Relaxed surfaces of Cs5KTi2O7 (P21)

Miller indices refer to the conventional cell with roughly a = 7.2 Å, b = 9.7 Å, c = 10.0 Å, beta = 90.8°. A slab's termination, or an adsorbate's site, needn't be the most stable one. Unless it was free, the lattice is the bulk crystal's, which may come from another functional.

A (101) slab (20 Cs, 4 K, 28 O and 8 Ti atoms), relaxed in r2SCAN:
60
Lattice="9.7152 0 0 0 12.4115 0 0 0 26.161" pbc="T T F"
Cs 1.842 1.389 8.232
Cs 8.336 5.23 8.187
Cs 3.203 7.38 8.168
Cs 6.143 11.58 8.261
Cs 0.368 10.119 8.677
O 8.926 0.294 8.798
O 1.916 5.06 9.108
O 5.692 6.278 9.092
O 6.632 2.202 9.22
K 4.563 3.95 9.221
O 8.004 8.17 9.212
O 3.277 11.47 9.391
Ti 8.233 1.62 9.822
O 9.518 3.036 9.848
Ti 6.423 7.705 9.941
O 5.139 9.137 9.871
Ti 1.276 4.071 10.474
Ti 3.675 10.151 10.566
O 2.225 9.075 10.778
O 2.624 2.955 10.947
K 9.552 7.648 11.365
O 7.991 0.993 11.49
Cs 4.986 1.258 11.542
O 6.774 7.251 11.643
Cs 1.302 0.207 11.733
Cs 3.518 6.515 11.805
O 0.748 5.103 11.857
O 4.163 10.874 12.139
Cs 7.479 4.31 12.151
Cs 7.156 10.465 12.157
Cs 2.621 3.339 14.01
O 9.02 9.187 14.022
Cs 2.299 9.596 14.004
O 5.605 2.546 14.304
Cs 8.375 1.135 14.356
Cs 6.16 7.442 14.428
O 1.917 0.398 14.518
Cs 0.129 6.391 14.619
O 3.133 6.656 14.671
K 4.694 0.002 14.796
O 7.482 4.694 15.214
O 7.082 10.986 15.383
Ti 8.533 9.91 15.595
Ti 6.134 3.579 15.687
Ti 1.565 12.356 16.22
O 4.661 4.614 16.313
Ti 3.376 6.03 16.339
O 0.281 10.924 16.29
O 8.134 8.591 16.77
K 9.42 3.699 16.94
O 1.775 5.448 16.941
O 3.146 11.892 16.949
O 0.835 1.371 17.07
O 6.774 2.59 17.053
O 4.068 7.355 17.363
Cs 5.226 9.942 17.484
Cs 6.7 6.26 17.929
Cs 1.285 8.481 17.9
Cs 8.061 0.27 17.993
Cs 3.478 2.419 17.974

A (011) slab (20 Cs, 4 K, 28 O and 8 Ti atoms), relaxed in r2SCAN with the first 23 atoms held:
60
Lattice="7.2118 0 0 0.177 13.9225 0 0 0 31.1533" pbc="T T F"
Cs 0.766 3.085 12.503
O 4.041 10.371 12.611
O 2.119 5.769 13.48
O 1.371 11.049 13.548
Cs 6.268 8.759 13.757
Ti 4.749 1.492 13.973
O 2.994 1.897 14.084
O 5.306 13.808 14.715
O 5.664 2.816 14.787
Cs 2.602 8.285 15.149
K 3.526 11.783 15.123
Cs 7.153 5.302 15.476
K 3.509 4.371 15.562
Cs 0.819 1.427 16.004
Cs 7.094 11.673 16.051
O 4.915 9.666 16.465
O 4.761 6.719 16.562
O 0.158 8.068 16.938
Ti 5.592 8.178 17.232
Cs 4.4 0.87 17.461
O 2.274 12.721 17.496
O 1.729 3.911 17.575
Cs 2.458 6.63 18.631
Cs 2.94 2.153 8.625
Cs 0.358 12.516 8.712
Cs 7.118 5.216 9.129
O 4.948 0.18 9.485
O 5.408 3.052 9.646
O 0.47 1.116 10.116
Ti 5.895 1.45 10.306
Cs 4.268 8.123 10.456
O 2.271 5.913 10.565
O 1.802 11.102 10.679
Cs 2.87 13.673 11.644
O 6.86 6.287 11.837
Ti 1.433 6.579 12.016
O 5.355 1.432 12.146
Cs 4.451 4.512 12.093
O 1.818 8.42 12.153
Ti 2.265 10.273 12.203
Cs 6.304 12.319 12.25
O 6.896 13.121 18.834
Cs 4.425 11.276 18.901
Ti 1.472 13.343 18.992
O 1.596 1.307 19.057
Cs 6.105 5.131 19.087
O 5.165 8.221 19.097
Ti 2.149 3.113 19.153
O 3.92 3.232 19.543
Cs 0.579 9.978 19.68
O 2.15 12.433 20.391
O 1.258 3.948 20.481
Cs 6.375 1.614 20.721
Ti 4.606 8.163 20.924
O 2.829 8.54 21.099
O 5.067 6.531 21.537
K 3.441 4.584 21.748
O 5.561 9.421 21.761
K 3.33 10.923 22.145
Cs 0.394 7.378 22.529

A (100) slab (20 Cs, 4 K, 28 O and 8 Ti atoms), relaxed in r2SCAN:
60
Lattice="9.7152 0 0 0 9.9741 0 0 0 31.3337" pbc="T T F"
Cs 3.621 6.248 8.168
O 2.889 3.659 8.304
Cs 0.154 2.709 8.629
Cs 2.995 9.955 9.569
Ti 3.444 3.401 9.987
O 7.898 1.209 10.079
O 4.895 2.198 10.193
O 3.95 5.037 10.591
O 5.613 9.326 10.655
Ti 6.268 1.022 10.836
O 2.022 2.722 10.883
Cs 8.413 8.209 10.926
Cs 6.808 4.409 11.169
O 1.693 8.601 11.659
K 4.472 7.492 12.107
K 9.391 1.894 12.198
O 6.524 1.436 12.577
Cs 1.998 5.056 12.874
Cs 3.465 1.369 13.168
O 6.79 6.523 13.248
O 8.829 4.413 13.364
Ti 1.317 8.564 13.42
O 9.652 7.294 13.746
O 0.756 0.202 14.018
Ti 8.307 5.991 14.072
O 2.801 8.041 14.303
Cs 7.496 9.5 14.616
Cs 6.242 3.205 14.884
O 3.168 3.649 15.487
Cs 0.193 2.707 15.635
Cs 5.051 6.755 15.699
O 8.026 5.814 15.847
Cs 1.385 6.257 16.45
Cs 2.638 9.936 16.718
O 7.658 1.421 17.031
Ti 3.45 3.471 17.262
O 5.614 9.26 17.315
O 4.794 2.168 17.587
Ti 6.175 0.898 17.913
O 3.971 5.049 17.97
O 1.933 2.939 18.086
Cs 8.323 8.093 18.165
Cs 6.856 4.406 18.46
O 1.666 8.026 18.756
K 4.533 7.568 19.136
K 9.33 1.97 19.227
O 6.551 0.861 19.675
Cs 1.951 5.053 20.165
Cs 3.555 1.254 20.408
O 6.88 6.74 20.451
Ti 1.41 8.44 20.498
O 0.756 0.136 20.679
O 8.808 4.425 20.743
O 0.038 7.264 21.141
Ti 8.302 6.061 21.347
O 3.041 8.253 21.255
Cs 7.853 9.481 21.765
Cs 5.011 6.753 22.705
O 7.747 5.803 23.03
Cs 8.479 3.214 23.166

A (110) slab (20 Cs, 4 K, 28 O and 8 Ti atoms), relaxed in r2SCAN with the first 20 atoms held:
60
Lattice="9.9741 0 0 -0.128 12.0988 0 0 0 27.8016" pbc="T T F"
Ti 1.056 8.447 12.193
K 7.602 10.619 12.25
O 1.453 6.696 12.363
Cs 1.445 12.06 12.374
Cs 2.779 4.033 12.514
Cs 4.528 8.091 12.929
O 8.265 1.128 13.01
Cs 8.145 6.968 13.663
O 1.237 9.204 13.821
Cs 6.438 3.651 13.98
O 3.743 1.523 14.128
O 6.597 9.465 14.644
Cs 0.094 2.636 14.88
K 1.988 6.669 15.079
Cs 6.939 0.212 15.516
O 2.994 4.043 15.49
Cs 3.152 10.796 15.457
Ti 3.586 2.351 15.725
O 4.416 7.937 15.922
O 8.353 4.755 15.977
Cs 6.302 1.407 8.468
O 4.026 9.141 8.623
O 6.654 5.504 9.221
Cs 0.252 10.515 9.155
Cs 6.757 8.365 9.255
K 2.318 2.125 9.472
Cs 3.318 6.567 9.528
O 3.023 11.851 9.74
O 4.532 3.448 9.9
Ti 3.686 10.17 10.025
O 8.482 0.45 10.185
Cs 9.426 5.335 10.365
Ti 5.98 4.415 10.453
O 7.344 3.139 10.956
O 2.314 9.259 11.018
O 5.197 10.226 11.008
O 0.332 2.541 11.301
Ti 8.647 1.803 11.363
O 9.385 8.696 11.461
Cs 5.211 0.888 11.825
O 5.538 5.403 11.897
Cs 9.481 9.64 15.921
Ti 6.002 8.77 16.217
O 2.24 1.366 16.644
O 5.122 2.343 16.699
O 7.302 7.503 16.779
O 0.293 6.857 17.053
Ti 8.606 6.12 17.173
Cs 5.138 5.361 17.251
O 9.241 0.749 17.351
O 5.81 10.135 17.396
K 7.707 2.918 17.844
Ti 1.007 0.554 17.878
O 1.333 10.889 17.949
Cs 2.477 8.386 18.329
Cs 1.224 4.141 18.553
O 8.366 5.288 18.71
Cs 4.191 0.427 18.88
Cs 8.108 10.573 19.119
O 1.367 1.372 19.392
